Relaxed structures: R-3m Y2C(0001) on Fm-3m YH2(111)

1 cell of Y2C(0001) on 1 of YH2(111), with [2-1-10] along [10-1]; the film is strained by +1.7% and +1.7% in the plane and −0.9% along its normal. The learned potential PET-MAD placed the film on the substrate, for up to three pairs of terminations. DFT then relaxed up to 6 Å on each side of the interface, with the rest of the substrate held and the rest of the film rigid, and the same atoms of each slab alone.

The interface (2 C, 8 H and 8 Y atoms), relaxed in r2SCAN+rVV10:
18
Lattice="3.671 0 0 -1.8355 3.1792 0 0 0 35.84" pbc="T T F"
H -0.007 2.123 7.09
Y 1.827 3.175 8.019
H 1.821 1.056 8.7
H 1.827 3.178 10.213
Y 1.827 1.057 10.986
H -0.008 2.118 11.73
H 1.833 1.062 13.231
Y -0.004 2.123 13.968
H 3.666 0.005 14.758
H 0.005 2.125 16.21
Y 0.006 0.004 16.976
H 1.838 1.067 17.758
Y 1.837 1.07 20.062
C 0.003 0.01 21.377
Y 0.004 2.128 22.728
Y -1.823 3.173 26.058
C 0.009 2.108 27.436
Y 1.847 1.05 28.701

The strained slab of R-3m Y2C(0001) alone (2 C and 4 Y atoms), relaxed in r2SCAN+rVV10:
6
Lattice="3.671 0 0 -1.8355 3.1792 0 0 0 22.4" pbc="T T F"
Y 1.829 1.071 6.952
C -0.001 0.008 8.129
Y -0.002 2.127 9.59
Y 1.829 3.168 12.877
C -0.01 2.104 14.256
Y 1.828 1.046 15.52
